Relaxed structures from a DFT study of N on O's site in amorphous Ga-Zn oxide (Ga:Zn = 1:2)

They can include metastable forms and reference structures, such as a clean host or a free molecule. Learned potentials proposed many of the starting structures, and made any amorphous part.

A periodic cell (Ga24NO83Zn48, charge +1), relaxed in r2SCAN:
156
Lattice="12.5613 0 0 0 12.5613 0 0 0 12.5613" pbc="T T T"
O 4.696 2.663 0.05
Zn 0.502 4.009 0.145
Zn 10.744 8.932 0.058
Ga 6.901 11.051 0.172
O 5.357 12.006 0.255
O 2.208 12.11 0.375
Zn 6.319 3.623 0.521
O 6.527 9.297 0.529
O 7.464 1.861 0.688
O 2.958 9.414 0.662
O 11.316 10.813 0.8
Ga 8.889 6.332 0.954
O 0.607 7.751 0.972
O 10.418 7.307 1.11
O 8.296 11.694 1.141
O 9.1 4.44 1.223
Zn 4.737 8.98 1.209
Zn 3.264 2.58 1.32
Zn 3.899 11.871 1.5
Zn 0.697 11.616 1.565
Zn 10.845 3.737 1.766
O 12.389 5.014 1.843
Ga 9.931 11.383 1.916
Ga 11.966 6.814 2.001
O 4.588 7.277 1.995
Zn 1.76 8.864 2.088
Ga 7.918 0.916 2.206
O 6.346 4.45 2.207
Zn 6.115 6.344 2.213
O 9.875 0.647 2.414
O 0.33 0.785 2.474
O 7.993 6.631 2.538
O 3.564 0.935 2.628
O 4.448 10.369 2.667
Ga 8.073 4.282 2.84
O 2.187 3.148 2.928
O 6.563 0.014 3.131
O 1.212 10.641 3.146
Ga 1.876 1.315 3.348
Ga 11.318 1.183 3.424
O 7.947 2.478 3.37
Zn 0.481 4.162 3.479
O 10.295 10.514 3.485
O 11.39 3.026 3.571
O 12.104 7.378 3.715
Ga 5.841 10.974 3.721
Zn 3.944 7.338 3.767
O 2.207 8.155 3.85
Zn 4.976 0.897 4.006
Zn 3.179 4.246 4.19
O 9.165 4.864 4.228
Zn 2.959 10.354 4.192
Zn 12.119 10.978 4.218
O 7.081 9.808 4.346
O 4.505 5.557 4.381
Zn 8.699 6.74 4.382
O 1.478 5.173 4.729
Ga 1.053 6.974 4.844
Zn 8.932 10.316 4.837
O 4.509 11.665 4.875
O 11.409 0.223 4.996
O 1.685 1.036 5.122
Ga 7.503 2.478 5.164
Zn 10.252 3.57 5.166
Zn 11.289 8.395 5.202
O 4.64 8.554 5.238
O 6.937 6.83 5.295
O 9.363 8.368 5.409
O 5.922 1.625 5.466
Ga 6.431 8.571 5.52
Ga 5.734 5.513 5.701
O 12.229 9.96 5.84
O 9.113 2.133 5.92
O 3.49 3.466 6.05
O 6.833 4.069 6.089
Zn 9.702 0.313 6.289
O 12.137 6.942 6.262
O 2.673 10.236 6.3
Ga 2.571 1.938 6.439
O 2.22 7.185 6.409
O 8.626 11.334 6.449
Zn 12.539 0.799 6.504
Ga 3.44 8.531 6.623
Zn 5.225 2.724 6.826
O 11.225 4.018 6.81
Zn 2.851 5.295 6.771
Zn 4.224 11.623 6.759
Ga 0.962 10.289 7.063
Ga 10.991 5.798 7.172
O 9.188 6.252 7.177
Ga 8.822 8.074 7.183
O 4.777 5.738 7.328
O 7.087 8.771 7.276
O 3.651 0.824 7.465
Zn 7.968 4.803 7.548
O 1.132 2.062 7.582
O 10.88 0.926 7.746
Zn 7.302 11.07 7.788
Zn 0.762 7.052 7.942
O 0.758 11.939 7.887
Zn 0.34 3.736 8.108
Zn 10.225 2.703 8.222
O 1.601 5.186 8.244
O 4.218 8.491 8.255
O 5.452 11.47 8.25
O 1.044 8.988 8.397
Zn 5.943 7.622 8.58
O 5.442 3.069 8.656
O 8.585 3.489 8.721
O 9.653 8.658 8.702
Zn 2.011 0.628 8.787
O 11.667 6.243 8.834
Ga 5.096 4.848 8.954
Zn 11.707 12.394 9.037
Zn 4.875 0.687 9.189
O 6.766 5.783 9.182
O 11.676 3.259 9.525
Zn 2.833 8.83 9.559
Zn 7.139 2.778 9.687
N 7.984 11.228 9.714
Zn 5.33 10.236 9.845
Zn 10.365 7.291 9.886
Zn 12.505 9.458 9.879
Ga 9.37 10.008 9.949
O 11.027 10.835 9.981
Zn 2.122 5.562 10.103
O 3.155 1.218 10.219
O 6.217 8.506 10.236
Zn 8.339 0.42 10.285
O 6.435 1.109 10.303
O 3.854 4.758 10.275
O 3.489 10.48 10.346
Zn 11.381 4.908 10.433
O 2.064 7.452 10.587
Ga 7.862 5.472 10.713
O 0.062 0.531 10.759
O 9.656 5.747 10.786
O 6.961 10.995 10.79
O 9.518 1.597 10.977
Zn 11.402 2.013 11.005
Zn 3.56 3.017 11.016
O 11.689 8.122 11.083
O 7.323 3.869 11.393
O 0.511 5.45 11.391
O 0.797 10.243 11.406
O 9.053 9.092 11.536
Zn 1.771 0.99 11.67
Ga 7.293 8.41 11.675
Zn 11.936 11.527 11.672
Ga 0.678 7.31 11.755
Ga 2.514 10.527 11.874
Zn 5.887 1.149 12.166
O 7.561 6.636 12.213
Zn 8.947 2.878 12.292
O 1.969 2.805 12.39
O 11.261 3.166 12.544

A periodic cell (Ga24NO83Zn48, charge +1), relaxed in HSE06:
156
Lattice="12.5613 0 0 0 12.5613 0 0 0 12.5613" pbc="T T T"
O 4.701 2.674 0.062
Zn 0.503 4.012 0.137
Zn 10.742 8.926 0.055
Ga 6.902 11.052 0.175
O 5.371 12.013 0.267
O 2.205 12.107 0.37
Zn 6.321 3.631 0.525
O 6.522 9.304 0.518
O 7.47 1.869 0.7
O 2.961 9.435 0.673
O 11.309 10.823 0.796
Ga 8.89 6.352 0.985
O 0.618 7.74 0.968
O 10.437 7.296 1.103
O 8.299 11.694 1.138
O 9.102 4.462 1.243
Zn 4.735 8.973 1.215
Zn 3.261 2.576 1.324
Zn 3.901 11.864 1.498
Zn 0.704 11.62 1.572
Zn 10.852 3.759 1.757
O 12.399 5.018 1.84
Ga 9.933 11.388 1.915
Ga 11.979 6.815 1.999
O 4.592 7.269 1.995
Zn 1.764 8.857 2.088
Ga 7.915 0.902 2.205
O 6.378 4.487 2.196
Zn 6.146 6.379 2.208
O 9.871 0.647 2.417
O 0.332 0.783 2.485
O 8 6.745 2.53
O 3.56 0.93 2.631
O 4.453 10.367 2.674
Ga 8.075 4.24 2.837
O 2.19 3.139 2.936
O 1.213 10.638 3.146
O 6.569 12.555 3.133
Ga 11.316 1.186 3.419
Ga 1.878 1.311 3.352
O 7.916 2.46 3.374
Zn 0.486 4.155 3.465
O 10.287 10.526 3.485
O 11.386 3.026 3.562
O 12.112 7.376 3.711
Ga 5.842 10.961 3.727
Zn 3.946 7.324 3.766
O 2.21 8.144 3.848
Zn 4.988 0.874 4.008
Zn 3.166 4.246 4.206
O 9.142 4.865 4.21
Zn 2.961 10.346 4.195
Zn 12.115 10.978 4.222
O 4.502 5.547 4.39
Zn 8.679 6.746 4.369
O 7.072 9.797 4.359
O 1.47 5.172 4.72
Ga 1.056 6.968 4.837
Zn 8.922 10.306 4.842
O 4.519 11.652 4.882
O 11.416 0.231 4.987
O 1.694 1.036 5.121
Ga 7.494 2.471 5.174
Zn 10.244 3.576 5.152
Zn 11.293 8.391 5.202
O 4.64 8.541 5.246
O 6.928 6.824 5.301
O 9.368 8.365 5.418
O 5.913 1.631 5.47
Ga 6.426 8.562 5.529
Ga 5.731 5.509 5.702
O 12.241 9.955 5.837
O 9.113 2.132 5.891
O 3.477 3.461 6.057
O 6.827 4.067 6.088
Zn 9.708 0.318 6.281
O 12.134 6.933 6.251
O 2.676 10.226 6.306
Ga 2.568 1.934 6.439
O 2.217 7.182 6.402
O 8.614 11.351 6.441
Zn 12.54 0.792 6.505
Ga 3.437 8.522 6.622
Zn 5.22 2.749 6.819
O 11.217 4.028 6.799
Zn 2.854 5.299 6.785
Zn 4.223 11.626 6.764
Ga 0.967 10.284 7.062
Ga 10.987 5.802 7.168
O 9.188 6.25 7.182
Ga 8.82 8.068 7.182
O 4.779 5.715 7.331
O 7.088 8.752 7.276
O 3.642 0.823 7.466
O 1.131 2.065 7.575
Zn 7.969 4.799 7.557
O 10.881 0.919 7.742
Zn 7.312 11.094 7.804
Zn 0.757 7.053 7.925
O 0.762 11.933 7.881
Zn 0.337 3.739 8.096
Zn 10.232 2.703 8.214
O 1.598 5.19 8.248
O 4.21 8.467 8.251
O 5.455 11.475 8.258
O 1.044 8.989 8.395
Zn 5.947 7.63 8.592
O 5.437 3.069 8.658
O 8.565 3.439 8.68
O 9.643 8.663 8.698
Zn 2.011 0.641 8.778
O 11.668 6.252 8.82
Ga 5.096 4.842 8.962
Zn 11.716 12.387 9.03
Zn 4.873 0.696 9.192
O 6.757 5.775 9.199
O 11.674 3.267 9.515
Zn 2.838 8.825 9.559
Zn 7.126 2.793 9.696
N 7.98 11.222 9.741
Zn 10.368 7.297 9.874
Zn 12.507 9.455 9.883
Ga 9.37 10.007 9.947
Zn 5.334 10.243 9.858
O 11.024 10.83 9.97
Zn 2.13 5.575 10.103
O 3.15 1.223 10.219
O 6.219 8.505 10.247
Zn 8.326 0.426 10.294
O 6.434 1.114 10.312
O 3.852 4.753 10.275
Zn 11.386 4.92 10.415
O 3.494 10.463 10.364
O 2.065 7.456 10.599
Ga 7.858 5.483 10.726
O 9.645 5.742 10.732
O 0.053 0.536 10.757
O 6.979 10.988 10.793
O 9.523 1.587 10.978
Zn 11.397 2.024 10.997
Zn 3.556 3.018 11.034
O 11.693 8.116 11.082
O 7.336 3.876 11.4
O 0.511 5.45 11.385
O 0.795 10.25 11.403
O 9.054 9.091 11.531
Zn 1.766 0.987 11.665
Ga 7.299 8.414 11.679
Zn 11.926 11.523 11.657
Ga 0.676 7.302 11.754
Ga 2.507 10.523 11.877
Zn 5.887 1.158 12.177
O 7.584 6.646 12.219
Zn 8.949 2.869 12.287
O 1.969 2.799 12.397
O 11.26 3.169 12.543

A periodic cell (Ga24NO83Zn48, net moment 1 μB), relaxed in r2SCAN:
156
Lattice="12.5613 0 0 0 12.5613 0 0 0 12.5613" pbc="T T T"
O 4.727 2.702 0.088
Zn 0.437 4.028 0.06
Ga 6.875 11.008 0.341
O 5.349 12.009 0.417
O 2.247 12.105 0.431
Zn 6.449 3.586 0.474
O 7.567 1.776 0.628
O 6.511 9.22 0.568
O 2.95 9.419 0.661
O 11.399 10.882 0.716
Ga 8.91 6.372 0.927
O 0.634 7.75 0.93
O 10.443 7.36 1.014
O 9.119 4.506 1.214
Zn 4.706 8.937 1.243
O 8.295 11.599 1.331
Zn 3.309 2.668 1.388
Zn 0.686 11.596 1.554
Zn 3.86 11.856 1.612
Zn 10.81 3.717 1.688
O 12.348 5.006 1.732
Ga 11.959 6.826 1.927
Ga 10.026 11.387 1.883
O 4.569 7.211 1.988
O 6.405 4.48 2.137
Zn 1.754 8.863 2.085
Ga 7.956 0.874 2.22
Zn 6.171 6.39 2.168
O 9.934 0.649 2.388
O 0.377 0.774 2.489
O 8.013 6.797 2.471
O 3.581 0.955 2.682
O 4.449 10.333 2.709
Ga 8.106 4.257 2.793
O 2.181 3.135 2.959
O 6.556 0.03 3.134
O 1.26 10.636 3.136
O 7.972 2.468 3.348
Ga 11.365 1.193 3.413
Ga 1.898 1.305 3.417
Zn 0.477 4.175 3.364
O 10.411 10.471 3.42
O 11.387 3.04 3.494
O 12.083 7.345 3.658
Ga 5.869 10.978 3.725
Zn 3.912 7.237 3.758
O 2.195 8.113 3.831
Zn 4.992 0.891 4.049
O 9.175 4.909 4.154
O 7.072 9.71 4.204
Zn 3.006 10.274 4.22
Zn 12.188 11.008 4.223
Zn 3.1 4.186 4.32
Zn 8.691 6.776 4.311
O 4.464 5.473 4.398
Zn 8.922 10.271 4.637
O 1.397 5.155 4.678
Ga 1.028 6.952 4.824
O 4.58 11.647 4.918
O 11.43 0.236 4.986
Zn 10.292 3.646 5.082
Zn 11.303 8.436 5.118
O 1.675 1.013 5.181
Ga 7.518 2.556 5.158
O 6.909 6.797 5.183
O 4.614 8.502 5.203
O 5.954 1.692 5.439
O 9.377 8.386 5.354
Ga 6.412 8.53 5.432
Ga 5.735 5.478 5.679
O 12.291 9.947 5.81
O 9.15 2.247 5.896
O 8.45 11.517 6.005
Zn 9.678 0.37 6.106
O 6.894 4.111 6.08
O 3.379 3.431 6.157
O 12.139 6.994 6.223
O 2.727 10.194 6.294
O 2.223 7.135 6.387
Ga 2.49 1.861 6.58
Ga 3.454 8.47 6.625
Zn 12.483 0.632 6.654
O 11.242 4.081 6.745
Zn 2.881 5.282 6.843
Zn 4.212 11.61 6.801
Zn 5.12 2.56 6.878
Ga 10.985 5.859 7.125
O 9.175 6.266 7.116
Ga 8.818 8.091 7.128
Ga 1.008 10.291 7.06
O 7.08 8.769 7.17
O 4.798 5.736 7.309
O 3.829 0.902 7.397
Zn 7.276 11.236 7.487
Zn 7.956 4.83 7.569
O 10.771 0.932 7.678
O 1.053 2.021 7.698
Zn 0.769 7.087 7.926
O 0.813 11.907 7.854
Zn 10.174 2.767 8.027
Zn 0.322 3.759 8.06
O 1.575 5.204 8.265
O 4.212 8.403 8.255
O 5.511 11.48 8.262
O 1.101 8.991 8.402
O 5.492 3.114 8.636
Zn 5.988 7.719 8.581
O 8.584 3.508 8.744
O 9.618 8.678 8.655
O 11.648 6.316 8.783
Ga 5.137 4.876 8.937
N 8.521 11.526 8.947
Zn 1.46 0.65 9.156
Zn 4.683 0.672 9.211
O 6.787 5.82 9.204
Zn 10.318 12.504 9.188
O 11.586 3.302 9.437
Zn 7.136 2.7 9.643
Zn 2.928 8.893 9.601
Zn 12.482 9.613 9.778
Zn 10.373 7.39 9.888
Ga 9.199 10.038 9.882
Zn 5.608 10.454 9.993
Zn 2.168 5.596 10.093
O 10.943 10.854 10.061
O 3.055 1.265 10.231
O 6.424 8.662 10.16
O 6.261 1.121 10.335
O 3.888 4.765 10.262
Zn 11.383 4.974 10.323
O 3.709 10.472 10.435
Zn 7.961 0.167 10.485
O 2.159 7.471 10.608
Ga 7.923 5.43 10.692
O 0.242 0.676 10.808
O 9.58 1.187 10.786
Zn 11.426 2.006 10.842
O 9.691 5.809 10.753
Zn 3.579 3.033 11.024
O 11.773 8.206 11.014
O 7.204 11.083 11.09
O 0.917 10.372 11.246
O 0.495 5.477 11.327
O 7.481 3.777 11.362
O 9.091 9.034 11.446
Zn 12.025 11.625 11.534
Ga 0.715 7.35 11.699
Ga 7.329 8.405 11.694
Zn 1.853 1.068 11.867
Ga 2.597 10.568 11.87
Zn 9.064 2.643 12.127
Zn 5.815 1.117 12.241
O 7.561 6.608 12.178
O 11.12 3.068 12.448
O 1.993 2.914 12.459
Zn 10.789 9.001 12.521

A periodic cell (Ga24NO83Zn48, net moment 1 μB), relaxed in HSE06:
156
Lattice="12.5613 0 0 0 12.5613 0 0 0 12.5613" pbc="T T T"
O 4.733 2.704 0.093
Zn 0.447 4.036 0.064
Ga 6.883 11.009 0.341
O 5.364 12.011 0.423
O 2.247 12.102 0.424
Zn 6.454 3.582 0.472
O 7.575 1.775 0.63
O 6.513 9.227 0.564
O 2.952 9.429 0.669
O 11.393 10.892 0.716
Ga 8.907 6.384 0.946
O 0.635 7.741 0.928
O 10.446 7.358 1.022
O 9.123 4.525 1.231
Zn 4.708 8.936 1.246
O 8.303 11.605 1.327
Zn 3.312 2.667 1.392
Zn 0.694 11.601 1.561
Zn 3.866 11.857 1.605
Zn 10.813 3.735 1.688
O 12.353 5.011 1.733
Ga 11.963 6.828 1.93
Ga 10.028 11.396 1.884
O 4.572 7.212 1.989
O 6.42 4.488 2.127
Zn 1.757 8.854 2.084
Ga 7.956 0.87 2.22
Zn 6.175 6.389 2.157
O 9.933 0.651 2.395
O 0.379 0.773 2.501
O 8.007 6.832 2.469
O 3.579 0.955 2.68
O 4.45 10.337 2.714
Ga 8.106 4.245 2.792
O 2.185 3.13 2.964
O 6.565 0.014 3.134
O 1.258 10.632 3.135
O 7.954 2.465 3.346
Ga 11.366 1.196 3.413
Ga 1.903 1.305 3.416
Zn 0.483 4.167 3.356
O 10.404 10.485 3.421
O 11.388 3.038 3.491
O 12.088 7.346 3.655
Ga 5.868 10.97 3.728
Zn 3.914 7.229 3.757
O 2.196 8.102 3.828
Zn 5.003 0.873 4.045
O 9.162 4.906 4.15
O 7.063 9.707 4.22
Zn 3.005 10.271 4.219
Zn 12.183 11.007 4.228
Zn 3.09 4.189 4.331
Zn 8.672 6.774 4.308
O 4.464 5.465 4.402
Zn 8.916 10.266 4.644
O 1.391 5.157 4.669
Ga 1.03 6.948 4.817
O 4.59 11.64 4.922
O 11.435 0.244 4.984
Zn 10.285 3.644 5.075
Zn 11.305 8.43 5.123
O 1.689 1.016 5.174
Ga 7.51 2.561 5.157
O 6.898 6.793 5.185
O 4.614 8.492 5.21
O 5.942 1.713 5.429
O 9.379 8.383 5.361
Ga 6.408 8.521 5.437
Ga 5.731 5.474 5.68
O 12.299 9.943 5.81
O 9.143 2.245 5.875
O 8.449 11.522 6.007
Zn 9.678 0.375 6.099
O 6.893 4.115 6.075
O 3.361 3.432 6.163
O 12.136 6.983 6.214
O 2.728 10.187 6.296
O 2.22 7.134 6.379
Ga 2.482 1.86 6.577
Ga 3.45 8.466 6.622
Zn 12.473 0.627 6.666
O 11.237 4.086 6.741
Zn 4.201 11.621 6.801
Zn 5.103 2.57 6.87
Zn 2.884 5.289 6.857
Ga 10.982 5.859 7.121
O 9.178 6.265 7.118
Ga 8.815 8.085 7.126
Ga 1.012 10.288 7.058
O 7.079 8.745 7.169
O 4.801 5.719 7.313
O 3.823 0.912 7.393
Zn 7.265 11.253 7.476
Zn 7.958 4.826 7.568
O 10.759 0.923 7.682
O 1.048 2.023 7.691
O 0.83 11.906 7.843
Zn 0.764 7.09 7.909
Zn 10.185 2.767 8.027
Zn 0.321 3.763 8.053
O 4.202 8.382 8.249
O 1.574 5.209 8.27
O 5.505 11.487 8.263
O 1.098 8.992 8.396
O 5.494 3.115 8.63
Zn 5.987 7.725 8.59
O 9.612 8.674 8.65
O 8.582 3.489 8.723
O 11.649 6.318 8.772
Ga 5.14 4.87 8.942
N 8.506 11.504 8.955
Zn 1.453 0.658 9.152
Zn 4.686 0.691 9.207
O 6.781 5.812 9.219
Zn 10.306 12.515 9.209
O 11.592 3.305 9.437
Zn 7.132 2.715 9.644
Zn 2.935 8.886 9.602
Zn 12.49 9.605 9.786
Zn 10.379 7.388 9.878
Ga 9.212 10.027 9.879
Zn 5.609 10.458 10
O 10.942 10.85 10.048
Zn 2.176 5.607 10.093
O 3.054 1.273 10.227
O 6.418 8.662 10.17
O 6.268 1.128 10.337
O 3.887 4.76 10.257
Zn 11.387 4.981 10.312
O 3.708 10.46 10.448
Zn 7.96 0.174 10.503
O 2.155 7.475 10.619
Ga 7.922 5.439 10.701
O 9.686 5.807 10.723
O 0.237 0.676 10.806
O 9.594 1.179 10.785
Zn 11.435 2.019 10.85
Zn 3.577 3.038 11.041
O 11.774 8.199 11.016
O 7.213 11.084 11.094
O 0.917 10.375 11.247
O 0.496 5.476 11.327
O 7.497 3.783 11.364
O 9.089 9.038 11.443
Zn 12.019 11.618 11.524
Ga 0.713 7.342 11.701
Ga 7.33 8.414 11.695
Zn 1.853 1.064 11.855
Ga 2.592 10.562 11.874
Zn 9.07 2.635 12.124
Zn 5.816 1.118 12.241
O 7.579 6.619 12.179
O 1.996 2.907 12.466
O 11.121 3.071 12.456
Zn 10.784 8.994 12.521

A periodic cell (Ga24NO83Zn48, charge -1), relaxed in r2SCAN:
156
Lattice="12.5613 0 0 0 12.5613 0 0 0 12.5613" pbc="T T T"
Zn 0.441 3.994 0.04
O 4.706 2.682 0.102
Ga 6.841 11.022 0.363
O 5.318 12.027 0.449
O 2.24 12.122 0.432
Zn 6.358 3.629 0.529
O 6.527 9.218 0.624
O 7.466 1.831 0.718
O 2.971 9.435 0.661
O 11.377 10.897 0.689
Ga 8.947 6.361 0.874
O 10.477 7.355 0.987
O 0.679 7.726 0.953
O 9.113 4.47 1.171
Zn 4.715 8.944 1.263
Zn 3.293 2.637 1.401
O 8.254 11.611 1.379
Zn 0.668 11.592 1.526
Zn 3.84 11.861 1.635
Zn 10.832 3.71 1.654
O 12.35 5.021 1.738
Ga 11.97 6.834 1.939
Ga 10.002 11.399 1.861
O 4.607 7.22 2.023
Zn 1.771 8.879 2.084
Ga 7.923 0.877 2.244
O 6.416 4.542 2.184
Zn 6.25 6.478 2.22
O 9.92 0.664 2.355
O 8.102 6.808 2.443
O 0.382 0.778 2.466
O 3.56 0.95 2.717
O 4.432 10.336 2.736
Ga 8.124 4.259 2.784
O 2.163 3.128 2.974
O 1.251 10.639 3.12
O 6.522 0.04 3.159
Ga 11.358 1.199 3.362
Ga 1.876 1.302 3.431
O 7.983 2.478 3.367
Zn 0.463 4.183 3.358
O 10.394 10.461 3.388
O 11.381 3.039 3.482
O 12.076 7.359 3.671
Ga 5.86 10.982 3.749
Zn 3.905 7.233 3.771
O 2.189 8.119 3.837
Zn 4.974 0.894 4.078
O 9.215 4.916 4.125
O 7.053 9.694 4.195
Zn 3.001 10.261 4.237
Zn 12.166 10.984 4.194
Zn 3.066 4.171 4.344
Zn 8.72 6.777 4.305
O 4.402 5.476 4.451
Zn 8.901 10.286 4.616
O 1.369 5.155 4.685
Ga 1.021 6.955 4.834
O 11.441 0.222 4.917
O 4.569 11.65 4.94
O 6.863 6.775 5.027
Zn 10.303 3.654 5.086
Zn 11.291 8.434 5.141
O 1.666 1.04 5.208
Ga 7.517 2.569 5.166
O 4.599 8.508 5.217
O 5.947 1.716 5.445
O 9.365 8.401 5.361
Ga 6.404 8.499 5.412
Ga 5.733 5.475 5.668
O 12.28 9.954 5.809
O 9.147 2.28 5.912
O 8.38 11.636 5.854
Zn 9.696 0.401 6.032
O 6.907 4.13 6.077
O 3.398 3.434 6.177
O 12.13 6.997 6.243
O 2.714 10.203 6.308
O 2.219 7.133 6.388
Zn 12.557 0.67 6.55
Ga 2.525 1.869 6.613
Ga 3.44 8.476 6.639
O 11.26 4.073 6.747
Zn 4.254 11.596 6.825
Zn 5.146 2.559 6.911
Zn 2.906 5.295 6.86
Ga 10.983 5.842 7.14
O 9.173 6.234 7.061
Ga 8.817 8.061 7.137
O 7.062 8.645 7.147
Ga 0.993 10.291 7.072
O 4.822 5.729 7.319
O 3.856 0.895 7.409
Zn 7.365 11.39 7.48
O 10.868 0.977 7.556
Zn 7.96 4.811 7.591
O 1.087 2.035 7.713
Zn 0.76 7.072 7.941
O 0.742 11.91 7.851
Zn 10.179 2.735 8.053
Zn 0.314 3.754 8.086
O 1.576 5.205 8.264
O 4.203 8.387 8.261
O 5.565 11.488 8.254
O 1.119 8.975 8.395
Zn 5.989 7.721 8.594
O 5.553 3.111 8.652
O 9.584 8.617 8.681
Zn 10.502 12.144 8.716
O 8.604 3.509 8.769
O 11.628 6.289 8.808
Ga 5.169 4.863 8.95
N 8.672 11.548 8.858
Zn 1.398 0.668 9.165
Zn 4.693 0.675 9.239
O 6.804 5.83 9.202
O 11.586 3.269 9.453
Zn 2.971 8.886 9.638
Zn 7.197 2.656 9.707
Zn 12.537 9.539 9.817
Ga 9.178 10.066 9.846
Zn 10.364 7.372 9.935
Zn 5.655 10.495 10.005
O 11.013 10.771 10.015
Zn 2.179 5.585 10.092
O 3.03 1.258 10.225
O 6.369 8.651 10.193
Zn 8.047 0.095 10.343
O 6.275 1.084 10.34
O 3.893 4.744 10.251
Zn 11.365 4.924 10.364
O 3.728 10.489 10.433
O 2.171 7.465 10.618
Ga 7.896 5.454 10.716
O 0.196 0.7 10.806
Zn 11.247 1.928 10.829
O 9.684 5.785 10.822
O 9.401 1.36 10.93
Zn 3.58 3.015 11.034
O 11.794 8.164 11.043
O 7.191 11.067 11.146
O 0.518 5.46 11.321
O 0.932 10.375 11.273
O 7.364 3.835 11.391
O 9.106 9.037 11.418
Zn 12.008 11.622 11.479
Ga 0.736 7.314 11.725
Ga 7.33 8.464 11.703
Zn 1.808 1.077 11.857
Ga 2.62 10.595 11.872
Zn 5.853 1.109 12.232
Zn 8.94 2.719 12.216
O 7.564 6.652 12.18
O 11.218 3.09 12.438
O 2.011 2.907 12.466
Zn 10.785 9.014 12.504

A periodic cell (Ga24NO83Zn48, charge -1), relaxed in HSE06:
156
Lattice="12.5613 0 0 0 12.5613 0 0 0 12.5613" pbc="T T T"
Zn 0.443 3.996 0.039
O 4.713 2.687 0.107
Ga 6.834 11.023 0.389
O 2.235 12.119 0.425
Zn 6.372 3.62 0.52
O 5.327 12.04 0.485
O 6.526 9.221 0.629
O 7.48 1.828 0.719
O 2.973 9.451 0.675
O 11.368 10.909 0.687
Ga 8.931 6.39 0.913
O 0.676 7.721 0.948
O 10.473 7.362 1.001
O 9.114 4.509 1.195
Zn 4.713 8.937 1.271
Zn 3.296 2.636 1.401
O 8.259 11.616 1.381
Zn 0.668 11.599 1.528
Zn 10.828 3.741 1.648
Zn 3.83 11.853 1.639
O 12.354 5.03 1.732
Ga 11.972 6.839 1.939
Ga 10.003 11.407 1.863
O 4.594 7.213 2.022
Zn 1.768 8.871 2.083
Ga 7.922 0.872 2.246
O 6.429 4.544 2.169
Zn 6.235 6.465 2.209
O 9.92 0.667 2.361
O 0.386 0.782 2.473
O 8.074 6.866 2.451
O 3.556 0.95 2.718
O 4.432 10.334 2.748
Ga 8.121 4.243 2.784
O 2.171 3.127 2.976
O 1.244 10.637 3.114
O 6.538 0.024 3.171
Zn 0.472 4.178 3.341
Ga 11.361 1.207 3.355
Ga 1.879 1.307 3.43
O 7.964 2.475 3.365
O 10.386 10.475 3.389
O 11.382 3.043 3.471
O 12.084 7.365 3.666
Zn 3.906 7.226 3.776
O 2.193 8.118 3.839
Ga 5.856 10.975 3.758
Zn 4.986 0.878 4.073
O 9.196 4.918 4.119
O 7.044 9.695 4.22
Zn 2.996 10.248 4.238
Zn 12.161 10.985 4.197
Zn 8.696 6.778 4.303
Zn 3.06 4.181 4.351
O 4.415 5.468 4.449
Zn 8.895 10.28 4.623
O 1.367 5.162 4.664
Ga 1.024 6.953 4.826
O 11.448 0.234 4.906
O 4.574 11.648 4.945
Zn 10.298 3.656 5.073
O 6.859 6.775 5.056
Zn 11.294 8.431 5.143
O 1.671 1.051 5.202
Ga 7.511 2.576 5.166
O 4.601 8.495 5.228
O 5.936 1.743 5.432
O 9.369 8.396 5.367
Ga 6.401 8.495 5.427
Ga 5.731 5.471 5.676
O 12.29 9.952 5.807
O 9.145 2.279 5.883
O 8.394 11.63 5.871
Zn 9.701 0.408 6.009
O 6.908 4.134 6.077
O 3.382 3.439 6.179
O 12.131 6.988 6.229
O 2.719 10.19 6.309
O 2.22 7.127 6.38
Zn 12.557 0.664 6.552
Ga 2.518 1.871 6.609
Ga 3.437 8.468 6.64
O 11.259 4.079 6.736
Zn 4.245 11.609 6.827
Zn 5.129 2.571 6.904
Zn 2.91 5.298 6.876
Ga 10.985 5.843 7.132
O 9.179 6.232 7.069
Ga 8.817 8.052 7.132
Ga 1 10.288 7.068
O 7.067 8.632 7.154
O 4.825 5.71 7.326
O 3.853 0.91 7.403
O 10.864 0.964 7.549
Zn 7.364 11.394 7.49
Zn 7.964 4.806 7.597
O 1.086 2.04 7.707
O 0.781 11.913 7.829
Zn 0.76 7.073 7.923
Zn 10.193 2.732 8.041
Zn 0.316 3.759 8.076
O 1.58 5.209 8.272
O 4.196 8.361 8.258
O 5.555 11.495 8.258
O 1.12 8.975 8.388
O 5.551 3.11 8.649
Zn 5.991 7.725 8.606
O 8.599 3.472 8.736
O 9.594 8.611 8.666
Zn 10.459 12.156 8.721
O 11.64 6.287 8.79
N 8.652 11.528 8.882
Ga 5.173 4.856 8.958
Zn 1.396 0.676 9.158
Zn 4.697 0.689 9.235
O 6.799 5.821 9.22
O 11.59 3.271 9.445
Zn 2.98 8.875 9.64
Zn 7.192 2.664 9.704
Zn 12.55 9.532 9.822
Ga 9.205 10.05 9.829
Zn 10.377 7.366 9.913
Zn 5.649 10.497 10.014
O 11.024 10.766 9.99
Zn 2.187 5.595 10.096
O 3.033 1.266 10.221
O 6.36 8.65 10.205
O 6.281 1.09 10.346
O 3.896 4.741 10.252
Zn 11.369 4.928 10.349
Zn 8.036 0.072 10.368
O 3.719 10.477 10.447
O 2.167 7.467 10.631
Ga 7.898 5.466 10.731
O 0.197 0.695 10.802
Zn 11.263 1.94 10.83
O 9.68 5.782 10.767
O 9.428 1.323 10.921
Zn 3.58 3.019 11.049
O 11.793 8.156 11.041
O 7.16 11.067 11.175
O 0.517 5.458 11.32
O 0.925 10.369 11.284
O 7.394 3.837 11.393
O 9.103 9.056 11.412
Zn 11.999 11.615 11.464
Ga 0.731 7.306 11.725
Ga 7.333 8.487 11.705
Zn 1.812 1.073 11.844
Ga 2.609 10.587 11.878
Zn 5.85 1.106 12.236
Zn 8.948 2.683 12.193
O 7.589 6.673 12.181
O 11.208 3.094 12.442
O 2.011 2.9 12.472
Zn 10.779 9.009 12.498
